Relaxed structures from a DFT study of these cases:
- tricarbonyl(trimethylenemethane)ruthenium adsorbed on a full inhibitor layer of trimethoxy(propyl)silane (bound by Si(nPr)(OMe)3 + H* → SiC5H13O2* + CH4O; 2.0 per nm²) on amorphous TiO2 with 4.1 OH per nm²
- the reaction [C5H13O2Si]* + Ru(tmm)(CO)3 → [C5H13O2Si]Ru(tmm)(CO)2* + CO (Ru(tmm)(CO)3 = tricarbonyl(trimethylenemethane)ruthenium) at a full inhibitor layer of trimethoxy(propyl)silane (bound by Si(nPr)(OMe)3 + H* → SiC5H13O2* + CH4O; 2.0 per nm²) on amorphous TiO2 with 4.1 OH per nm²
- the reaction Ru(tmm)(CO)3 → Ru(tmm)(CO)2* + CO (Ru(tmm)(CO)3 = tricarbonyl(trimethylenemethane)ruthenium) at a full inhibitor layer of trimethoxy(propyl)silane (bound by Si(nPr)(OMe)3 + H* → SiC5H13O2* + CH4O; 2.0 per nm²) on amorphous TiO2 with 4.1 OH per nm²
- the reaction O-H* + Ru(tmm)(CO)3 → O-Ru(CO)3(tmm·H)* (Ru(tmm)(CO)3 = tricarbonyl(trimethylenemethane)ruthenium) at a full inhibitor layer of trimethoxy(propyl)silane (bound by Si(nPr)(OMe)3 + H* → SiC5H13O2* + CH4O; 2.0 per nm²) on amorphous TiO2 with 4.1 OH per nm²
- tricarbonyl(trimethylenemethane)ruthenium adsorbed on a full inhibitor layer of trimethoxy(propyl)silane (bound by Si(nPr)(OMe)3 + H* → SiC5H13O2* + CH4O; 2.0 per nm²), less one molecule per cell, on amorphous TiO2 with 4.1 OH per nm²
- the reaction O-H* + Ru(tmm)(CO)3 → O-Ru(CO)3(tmm·H)* (Ru(tmm)(CO)3 = tricarbonyl(trimethylenemethane)ruthenium) at a full inhibitor layer of trimethoxy(propyl)silane (bound by Si(nPr)(OMe)3 + H* → SiC5H13O2* + CH4O; 2.0 per nm²), less one molecule per cell, on amorphous TiO2 with 4.1 OH per nm²
- the reaction Ru(tmm)(CO)3 → Ru(tmm)(CO)2* + CO (Ru(tmm)(CO)3 = tricarbonyl(trimethylenemethane)ruthenium) at a full inhibitor layer of trimethoxy(propyl)silane (bound by Si(nPr)(OMe)3 + H* → SiC5H13O2* + CH4O; 2.0 per nm²), less one molecule per cell, on amorphous TiO2 with 4.1 OH per nm²
- the reaction [C5H13O2Si]* + Ru(tmm)(CO)3 → [C5H13O2Si]Ru(tmm)(CO)2* + CO (Ru(tmm)(CO)3 = tricarbonyl(trimethylenemethane)ruthenium) at a full inhibitor layer of trimethoxy(propyl)silane (bound by Si(nPr)(OMe)3 + H* → SiC5H13O2* + CH4O; 2.0 per nm²), less one molecule per cell, on amorphous TiO2 with 4.1 OH per nm²

They can include metastable forms and reference structures, such as a clean host or a free molecule. Learned potentials proposed many of the starting structures, and made any amorphous part.

A slab (C17H36O82RuSi2Ti36), relaxed in r2SCAN+rVV10 with the first 47 atoms held:
174
Lattice="13 0 0 -6.5 11.2583 0 0 0 30" pbc="T T F"
O 7.145 3.862 6
O -3.152 5.491 6.403
O 4.19 3.112 6.476
O 3.922 0.177 6.751
Ti 8.773 4.061 6.781
O -2.293 8.465 6.923
O 9.6 2.466 7.042
Ti 5.65 3.967 7.07
Ti -2.344 6.75 7.475
Ti 3.905 1.723 7.724
O 5.365 5.664 7.66
Ti -2.189 10.043 7.885
O -0.652 6.258 7.987
Ti 9.406 1.253 8.396
O 8.118 4.448 8.43
O 4.618 8.38 8.356
O 4.009 11.092 8.418
O 5.609 2.754 8.466
O 7.615 0.843 8.588
O 2.293 1.978 8.579
O -0.467 9.516 8.633
O -3.709 9.711 8.83
Ti 5.281 6.845 9.042
O 4.681 0.531 9.054
O -3.212 6.684 9.059
O 7.301 7.459 9.077
O 1.489 4.777 9.332
O 6.505 10.214 9.357
Ti 4.756 9.804 9.48
Ti 6.247 1.338 9.596
Ti 8.244 5.801 9.605
Ti 0.101 5.889 9.558
Ti -5.105 9.102 9.731
O 9.809 2.031 9.945
O 3.756 6.204 9.909
Ti 1.299 1.832 10.098
Ti 0.307 9.35 10.187
O 2.165 9.78 10.227
O -0.526 1.768 10.281
O 6.402 5.481 10.282
O 0.693 7.411 10.531
Ti 2.87 4.807 10.566
O -1.097 5.112 10.661
O 4.293 3.589 10.766
O 5.373 8.192 10.752
O -0.17 11.157 10.923
O 1.778 0.325 10.963
O 6.785 2.562 11.065
Ti 10.994 1.419 11.202
O 8.886 5.045 11.16
O 1.807 3.109 11.303
O -1.391 8.989 11.256
O 4.387 10.704 11.318
Ti 5.815 4.248 11.43
O -4.359 8.689 11.392
Ti -2.468 4.958 11.83
Ti 2.637 10.127 11.967
O 10.69 3.068 12.114
O 1.957 5.51 12.109
O 8.745 0.713 12.159
Ti 1.486 7.299 12.295
O 3.096 8.121 12.349
Ti -2.832 8.564 12.319
O 4.689 5.558 12.372
Ti 5.047 7.478 12.354
O 0.904 9.346 12.407
O -2.427 6.759 12.542
Ti -0.792 10.439 12.596
Ti 7.44 1.845 12.686
O -2.728 10.616 12.719
Ti 2.078 0.069 12.759
O 6.805 7.009 12.9
O 11.847 1.199 13.091
Ti 1.801 3.463 13.16
O -5.809 10.247 13.229
O 6.348 3.849 13.303
O 6.241 0.738 13.473
O 1.944 1.695 13.483
O 5.311 8.846 13.625
O -2.326 4.73 13.786
O 0.436 6.834 13.825
Ti -1.489 3.007 13.854
O 0.187 3.794 13.887
H 0.182 5.898 13.915
Ti 7.305 8.381 13.917
O -1.188 9.127 13.937
Ti 5.306 10.761 13.879
O -3.799 8.182 14.032
O 8.397 2.578 14.13
O 3.45 10.534 14.103
O 3.232 3.938 14.196
Ti 4.763 4.85 14.179
Ti -2.991 6.427 14.426
O 4.357 6.561 14.691
H 7.103 0.357 15
O 8.454 5.6 15.019
Ti 7.498 4.098 15.074
Ti -0.37 8.205 15.222
O 1.419 8.826 15.153
O -4.352 11.029 15.336
H 3.752 1.093 15.379
O 10.811 2.441 15.39
O -1.689 6.859 15.528
H -2.344 10.61 15.48
O 6.002 11.082 15.525
O 7.841 0.333 15.636
O 6.82 8.049 15.622
O 5.829 4.482 15.686
C 3.465 0.126 15.803
Ti 9.103 1.836 15.791
Ti 2.61 9.976 15.765
H 0.603 2.596 15.982
Ti 5.086 7.603 15.997
Si 0.889 0.19 16.345
O 4.01 8.967 16.408
O 8.21 3.164 16.546
O -0.693 9.179 16.742
H 10.882 0.333 16.796
O 9.914 0.377 16.806
C 0.87 1.972 16.839
H 3.487 0.188 16.893
O 1.015 6.604 16.868
H 5.426 5.542 16.966
H 1.89 2.27 17.117
H -4.11 9.107 17.321
O 5.173 6.398 17.394
H 5.894 0.726 17.504
H -0.534 4.31 17.469
O -5.483 10.629 17.732
H -1.086 1.893 17.772
C 1.707 6.555 17.76
O 1.698 9.69 17.768
C -0.083 2.259 18.01
H 7.35 8.589 18.024
C -4.895 9.373 18.036
Si 0.039 9.742 18.072
H 5.352 3.482 18.29
C -0.178 3.743 18.335
C 6.016 0.215 18.467
H -1.663 7.473 18.465
H 0.801 4.138 18.62
H 3.548 9.446 18.644
H 0.246 1.7 18.889
C 2.563 9.797 18.933
H 6.833 0.748 18.968
O 8.935 6.334 18.953
H -4.471 9.433 19.04
H -2.5 10.838 18.997
C 5.953 3.799 19.137
C 7.788 6.26 19.078
H 4.275 1.301 19.154
H 6.932 3.342 19.217
H -0.867 3.929 19.161
C 4.739 0.323 19.32
H 3.441 4.717 19.295
O -0.184 8.694 19.296
H 2.623 10.838 19.25
Ru 5.964 6.022 19.432
C -1.309 7.826 19.435
H 2.164 9.171 19.73
H -2.127 8.341 19.944
H -1.005 6.971 20.038
C 4.082 4.981 20.129
C 5.657 7.723 20.177
C 5.302 4.273 20.316
O 5.48 8.735 20.702
C 5.015 0.154 20.807
H 3.598 5.44 20.982
H -0.994 10.459 21.013
H 5.67 0.953 21.163
C 6.202 4.898 21.259
H 4.092 0.196 21.388
H 7.186 4.464 21.396
H 5.779 5.371 22.137

A slab (C16H36O81RuSi2Ti36), relaxed in r2SCAN+rVV10 with the first 47 atoms held:
172
Lattice="13 0 0 -6.5 11.2583 0 0 0 30" pbc="T T F"
O 7.145 3.862 6
O -3.152 5.491 6.403
O 4.19 3.112 6.476
O 3.922 0.177 6.751
Ti 8.773 4.061 6.781
O -2.293 8.465 6.923
O 9.6 2.466 7.042
Ti 5.65 3.967 7.07
Ti -2.344 6.75 7.475
Ti 3.905 1.723 7.724
O 5.365 5.664 7.66
Ti -2.189 10.043 7.885
O -0.652 6.258 7.987
Ti 9.406 1.253 8.396
O 8.118 4.448 8.43
O 4.618 8.38 8.356
O 4.009 11.092 8.418
O 5.609 2.754 8.466
O 7.615 0.843 8.588
O 2.293 1.978 8.579
O -0.467 9.516 8.633
O -3.709 9.711 8.83
Ti 5.281 6.845 9.042
O 4.681 0.531 9.054
O -3.212 6.684 9.059
O 7.301 7.459 9.077
O 1.489 4.777 9.332
O 6.505 10.214 9.357
Ti 4.756 9.804 9.48
Ti 6.247 1.338 9.596
Ti 8.244 5.801 9.605
Ti 0.101 5.889 9.558
Ti -5.105 9.102 9.731
O 9.809 2.031 9.945
O 3.756 6.204 9.909
Ti 1.299 1.832 10.098
Ti 0.307 9.35 10.187
O 2.165 9.78 10.227
O -0.526 1.768 10.281
O 6.402 5.481 10.282
O 0.693 7.411 10.531
Ti 2.87 4.807 10.566
O -1.097 5.112 10.661
O 4.293 3.589 10.766
O 5.373 8.192 10.752
O -0.17 11.157 10.923
O 1.778 0.325 10.963
O 6.785 2.564 11.064
Ti 10.992 1.416 11.201
O 8.886 5.047 11.16
O 1.813 3.101 11.31
O -1.39 8.991 11.262
O 4.385 10.701 11.316
Ti 5.814 4.25 11.432
O -4.36 8.698 11.395
Ti -2.468 4.957 11.829
Ti 2.638 10.126 11.969
O 10.683 3.065 12.112
O 1.964 5.513 12.105
O 8.748 0.712 12.158
Ti 1.495 7.297 12.293
Ti -2.834 8.564 12.321
O 4.702 5.569 12.377
Ti 5.06 7.487 12.364
O 3.103 8.124 12.353
O 0.907 9.348 12.415
O -2.426 6.759 12.542
Ti -0.791 10.441 12.598
Ti 7.441 1.844 12.683
O -2.731 10.611 12.729
Ti 2.078 0.065 12.751
O 6.817 7.029 12.911
O 11.84 1.194 13.088
Ti 1.811 3.44 13.166
O 6.351 3.853 13.303
O -5.807 10.258 13.25
O 6.24 0.741 13.471
O 1.961 1.674 13.514
O 5.316 8.852 13.647
Ti -1.493 3 13.848
O -2.322 4.729 13.783
O 0.441 6.831 13.821
O 0.187 3.786 13.856
H 0.178 5.896 13.897
Ti 7.314 8.397 13.94
O -1.178 9.142 13.947
Ti 5.292 10.764 13.899
O -3.786 8.182 14.04
O 8.395 2.572 14.127
O 3.439 10.526 14.118
O 3.239 3.944 14.189
Ti 4.77 4.86 14.184
Ti -2.979 6.425 14.427
O 4.369 6.57 14.699
H 7.105 0.344 14.988
O 8.47 5.596 15.021
Ti 7.506 4.097 15.07
Ti -0.367 8.202 15.218
O 1.441 8.758 15.211
O 10.801 2.434 15.381
O -4.414 10.961 15.439
H 3.751 0.947 15.518
O -1.659 6.839 15.523
H -2.43 10.448 15.549
O 5.967 11.117 15.543
O 7.84 0.312 15.628
O 6.832 8.054 15.64
O 5.843 4.496 15.687
Ti 9.098 1.822 15.79
H 0.653 2.602 15.793
Ti 2.608 9.956 15.793
C -3.083 11.238 15.908
Ti 5.096 7.611 16.009
Si 0.836 0.255 16.382
O 4.04 8.99 16.426
O 8.206 3.154 16.541
C 0.913 2.071 16.711
H 10.871 0.338 16.816
O 9.903 0.378 16.823
O -0.685 9.13 16.762
H 1.959 2.342 16.91
H 3.45 0 16.999
H -0.509 4.478 16.962
H 5.477 5.571 17
H 5.791 0.674 17.406
O 5.205 6.423 17.419
H -4.546 9.051 17.563
H -0.987 2.172 17.757
O 1.695 9.692 17.784
O -5.636 10.813 17.84
C 0.025 2.577 17.857
C -0.058 4.099 17.884
H 0.936 4.544 17.977
Si 0.034 9.745 18.077
H 5.592 3.486 18.167
C -5.278 9.498 18.24
H 6.839 8.855 18.269
C 5.998 0.235 18.389
H -1.788 7.598 18.637
H 3.562 9.57 18.647
H -0.666 4.454 18.718
H 6.84 0.817 18.783
H 0.412 2.198 18.807
H 3.427 4.451 18.934
C 2.55 9.807 18.955
H 4.31 1.359 19.142
C 6.023 3.808 19.111
H -2.468 10.89 19.115
H -4.861 9.554 19.246
C 4.79 0.393 19.331
H 7.024 3.448 19.317
O -0.196 8.752 19.342
H 2.513 10.827 19.341
Ru 5.744 6 19.53
C 7.557 6.469 19.486
O 8.689 6.692 19.553
C -1.382 7.991 19.572
H 2.213 9.098 19.709
C 3.907 4.724 19.869
H -2.143 8.603 20.062
C 5.159 4.131 20.199
H -1.128 7.159 20.227
C 5.171 7.596 20.341
H 3.256 5.063 20.665
C 5.184 0.316 20.8
O 4.845 8.536 20.926
H 5.87 1.13 21.049
H -0.816 10.631 21.028
C 5.835 4.772 21.303
H 4.312 0.407 21.449
H 6.83 4.431 21.565
H 5.238 5.135 22.132

A slab (C17H36O82RuSi2Ti36), relaxed in r2SCAN+rVV10 with the first 47 atoms held:
174
Lattice="13 0 0 -6.5 11.2583 0 0 0 30" pbc="T T F"
O 7.145 3.862 6
O -3.152 5.491 6.403
O 4.19 3.112 6.476
O 3.922 0.177 6.751
Ti 8.773 4.061 6.781
O -2.293 8.465 6.923
O 9.6 2.466 7.042
Ti 5.65 3.967 7.07
Ti -2.344 6.75 7.475
Ti 3.905 1.723 7.724
O 5.365 5.664 7.66
Ti -2.189 10.043 7.885
O -0.652 6.258 7.987
Ti 9.406 1.253 8.396
O 8.118 4.448 8.43
O 4.618 8.38 8.356
O 4.009 11.092 8.418
O 5.609 2.754 8.466
O 7.615 0.843 8.588
O 2.293 1.978 8.579
O -0.467 9.516 8.633
O -3.709 9.711 8.83
Ti 5.281 6.845 9.042
O 4.681 0.531 9.054
O -3.212 6.684 9.059
O 7.301 7.459 9.077
O 1.489 4.777 9.332
O 6.505 10.214 9.357
Ti 4.756 9.804 9.48
Ti 6.247 1.338 9.596
Ti 8.244 5.801 9.605
Ti 0.101 5.889 9.558
Ti -5.105 9.102 9.731
O 9.809 2.031 9.945
O 3.756 6.204 9.909
Ti 1.299 1.832 10.098
Ti 0.307 9.35 10.187
O 2.165 9.78 10.227
O -0.526 1.768 10.281
O 6.402 5.481 10.282
O 0.693 7.411 10.531
Ti 2.87 4.807 10.566
O -1.097 5.112 10.661
O 4.293 3.589 10.766
O 5.373 8.192 10.752
O -0.17 11.157 10.923
O 1.778 0.325 10.963
O 6.785 2.573 11.06
Ti 10.989 1.415 11.204
O 8.892 5.042 11.157
O 1.819 3.074 11.343
O -1.367 8.983 11.314
O 4.388 10.707 11.303
Ti 5.812 4.256 11.439
O -4.385 8.705 11.392
Ti -2.458 4.94 11.827
Ti 2.645 10.135 11.966
O 10.687 3.054 12.134
O 1.974 5.529 12.096
O 8.76 0.717 12.162
Ti 1.518 7.297 12.289
Ti -2.87 8.557 12.305
O 4.718 5.595 12.379
Ti 5.081 7.509 12.376
O 3.121 8.136 12.351
O 0.923 9.351 12.429
O -2.431 6.76 12.514
Ti -0.767 10.426 12.627
Ti 2.107 0.042 12.727
Ti 7.443 1.853 12.678
O -2.723 10.554 12.758
O 6.83 7.043 12.961
O 11.876 1.187 13.086
Ti 1.862 3.339 13.207
O 6.352 3.875 13.308
O -5.735 10.278 13.365
O 6.23 0.77 13.45
O 2.06 1.587 13.62
O 5.362 8.891 13.632
O -2.231 4.746 13.775
O 0.452 6.858 13.835
Ti -1.46 2.994 13.866
O 0.252 3.695 13.898
H 0.193 5.924 13.924
Ti 5.328 10.783 13.928
O -3.78 8.18 14.023
Ti 7.301 8.382 14.044
O 8.384 2.589 14.125
O -1.067 9.288 14.112
O 3.463 10.531 14.118
O 3.275 3.937 14.185
Ti 4.776 4.905 14.193
Ti -2.952 6.425 14.396
O 4.302 6.606 14.688
H 7.086 0.334 15.023
O 8.522 5.593 15.021
Ti 7.499 4.131 15.069
Ti -0.298 8.197 15.26
O 1.516 8.733 15.28
O 10.789 2.421 15.368
O -1.671 6.902 15.494
O 7.844 0.312 15.633
O 5.929 11.12 15.597
O 5.87 4.618 15.684
O 6.774 7.915 15.7
Ti 9.074 1.842 15.779
Ti 2.662 9.983 15.784
O -4.584 10.408 15.844
H 0.83 2.393 16.001
H -2.532 10.599 16
Ti 5.025 7.53 16.095
H 3.222 1.825 16.275
H -3.187 8.999 16.385
O 4.071 9.008 16.441
O 8.19 3.174 16.541
C -3.353 10.07 16.485
Si 0.74 0.019 16.594
O -0.48 4.553 16.708
O 9.912 0.408 16.81
H 10.881 0.4 16.773
H 2.524 4.203 16.762
C 1.145 1.8 16.862
O -0.52 8.905 16.955
C 2.625 2.076 17.158
C 2.875 3.527 17.547
H 5.289 5.629 17.487
H -3.368 10.328 17.549
H 1.806 6.416 17.649
O 4.921 6.52 17.598
H 0.529 2.148 17.7
H 3.939 3.718 17.704
C -0.614 5.148 17.687
H -3.283 6.749 17.817
H 7.577 8.701 17.921
O 1.797 9.758 17.889
H 5.283 0.321 18.006
H 2.976 1.427 17.968
O -6.083 10.681 18.072
Si 0.322 9.075 18.308
H 2.343 3.777 18.469
H 2.759 7.643 18.508
C 1.942 6.934 18.601
H 5.95 8.926 18.59
C 6.959 9.344 18.552
H 6.828 0.751 18.688
C -2.798 7.155 18.698
H -2.688 8.232 18.722
H 3.681 9.916 18.717
C 5.84 0.355 18.948
H 9.711 4.564 18.888
O 0.716 7.603 18.985
C 2.651 10.115 19.001
H 2.532 11.173 19.226
Ru -0.955 6.01 19.319
H 2.173 6.205 19.373
H 5.064 2.306 19.502
C -0.523 10.188 19.514
H 7.368 9.356 19.563
C 6.793 5.617 19.712
C -2.806 5.005 19.753
H -1.515 9.792 19.753
C 5.152 1.302 19.921
C -2.883 6.436 19.925
H 2.394 9.515 19.877
H 4.146 0.951 20.168
C 0.123 4.868 20.356
O 6.842 6.524 20.38
H 0.024 10.208 20.463
H 10.221 4.38 20.639
H 5.713 1.377 20.855
O 0.673 4.093 21.008
C -2.116 6.93 21.021
H -1.973 8 21.125
H -2.09 6.356 21.939

A slab (C16H36O81RuSi2Ti36), relaxed in r2SCAN+rVV10 with the first 47 atoms held:
172
Lattice="13 0 0 -6.5 11.2583 0 0 0 30" pbc="T T F"
O 7.145 3.862 6
O -3.152 5.491 6.403
O 4.19 3.112 6.476
O 3.922 0.177 6.751
Ti 8.773 4.061 6.781
O -2.293 8.465 6.923
O 9.6 2.466 7.042
Ti 5.65 3.967 7.07
Ti -2.344 6.75 7.475
Ti 3.905 1.723 7.724
O 5.365 5.664 7.66
Ti -2.189 10.043 7.885
O -0.652 6.258 7.987
Ti 9.406 1.253 8.396
O 8.118 4.448 8.43
O 4.618 8.38 8.356
O 4.009 11.092 8.418
O 5.609 2.754 8.466
O 7.615 0.843 8.588
O 2.293 1.978 8.579
O -0.467 9.516 8.633
O -3.709 9.711 8.83
Ti 5.281 6.845 9.042
O 4.681 0.531 9.054
O -3.212 6.684 9.059
O 7.301 7.459 9.077
O 1.489 4.777 9.332
O 6.505 10.214 9.357
Ti 4.756 9.804 9.48
Ti 6.247 1.338 9.596
Ti 8.244 5.801 9.605
Ti 0.101 5.889 9.558
Ti -5.105 9.102 9.731
O 9.809 2.031 9.945
O 3.756 6.204 9.909
Ti 1.299 1.832 10.098
Ti 0.307 9.35 10.187
O 2.165 9.78 10.227
O -0.526 1.768 10.281
O 6.402 5.481 10.282
O 0.693 7.411 10.531
Ti 2.87 4.807 10.566
O -1.097 5.112 10.661
O 4.293 3.589 10.766
O 5.373 8.192 10.752
O -0.17 11.157 10.923
O 1.778 0.325 10.963
O 6.784 2.573 11.06
Ti 10.99 1.416 11.203
O 8.892 5.045 11.159
O 1.816 3.074 11.344
O -1.37 8.983 11.306
O 4.389 10.706 11.305
Ti 5.81 4.257 11.44
O -4.374 8.707 11.393
Ti -2.459 4.944 11.829
Ti 2.646 10.132 11.966
O 10.69 3.056 12.13
O 1.972 5.527 12.095
O 8.76 0.716 12.158
Ti 1.518 7.296 12.288
O 3.119 8.135 12.35
Ti -2.861 8.557 12.313
O 4.715 5.595 12.381
Ti 5.083 7.508 12.376
O 0.921 9.351 12.429
O -2.424 6.759 12.525
Ti -0.768 10.425 12.623
Ti 2.106 0.043 12.726
Ti 7.443 1.848 12.674
O -2.722 10.563 12.756
O 6.83 7.044 12.954
O 11.88 1.188 13.079
Ti 1.856 3.341 13.209
O 6.344 3.872 13.308
O -5.735 10.276 13.36
O 6.232 0.761 13.454
O 2.051 1.589 13.619
O 5.359 8.89 13.63
O -2.236 4.743 13.777
O 0.46 6.849 13.837
Ti -1.46 2.993 13.863
O 0.25 3.705 13.913
H 0.196 5.916 13.918
Ti 5.325 10.782 13.917
O -3.779 8.173 14.03
Ti 7.305 8.383 14.039
O 8.382 2.589 14.116
O -1.095 9.247 14.081
O 3.459 10.531 14.111
O 3.268 3.937 14.188
Ti 4.771 4.904 14.195
Ti -2.95 6.42 14.408
O 4.3 6.603 14.695
H 7.083 0.341 15.011
O 8.514 5.587 15.002
Ti 7.493 4.127 15.06
Ti -0.308 8.187 15.248
O 1.5 8.743 15.27
O 10.786 2.416 15.358
O -1.653 6.871 15.509
O 7.84 0.316 15.624
O 5.921 11.128 15.585
O 5.865 4.61 15.684
O 6.772 7.919 15.692
Ti 9.07 1.841 15.773
Ti 2.654 9.987 15.775
O -4.598 10.414 15.848
H 0.842 2.419 15.973
H -2.553 10.665 16.039
Ti 5.028 7.535 16.096
H 3.23 1.851 16.256
H -3.166 9.026 16.338
O 4.053 9.003 16.439
O 8.179 3.168 16.532
C -3.361 10.084 16.487
Si 0.731 0.043 16.581
O 9.911 0.408 16.801
H 10.881 0.399 16.755
C 1.149 1.821 16.834
H 2.543 4.22 16.781
O -0.641 4.429 16.945
O -0.532 8.902 16.944
C 2.629 2.086 17.141
H 1.781 6.611 17.371
H 5.34 5.643 17.473
C 2.876 3.529 17.56
O 4.952 6.522 17.598
H -3.398 10.28 17.563
H 0.531 2.174 17.668
H 3.936 3.716 17.744
H 2.974 1.421 17.939
C -0.699 5.107 17.875
H 7.439 8.732 17.904
O 1.77 9.795 17.878
H 5.221 0.267 18.085
O -6.112 10.742 18.07
Si 0.314 9.07 18.293
C 1.953 6.931 18.403
O -3.412 7.462 18.385
H 2.813 7.594 18.437
H 2.322 3.764 18.473
C 6.852 9.398 18.535
H 5.82 9.04 18.565
C -2.398 7.038 18.735
H 3.655 9.929 18.704
H 6.701 0.744 18.875
O 0.781 7.598 18.928
H 2.133 6.056 19.021
C 2.627 10.131 18.992
C 5.728 0.275 19.056
H 2.515 11.187 19.232
Ru -0.897 6.157 19.422
H 7.257 9.377 19.548
C -0.575 10.089 19.546
H 4.8 2.138 19.684
H -1.547 9.623 19.742
H 2.367 9.52 19.861
C 4.93 1.116 20.044
H 3.937 0.688 20.206
H -1.943 3.745 20.333
H -0.042 10.08 20.503
H 0.488 3.927 20.626
C -2.034 4.784 20.627
C 0.346 4.968 20.89
H 9.958 5.112 20.854
H 5.432 1.16 21.013
H 1.224 5.5 21.24
C -0.936 5.393 21.343
C -1.108 6.789 21.572
H -2.089 7.16 21.842
H -0.261 7.369 21.925
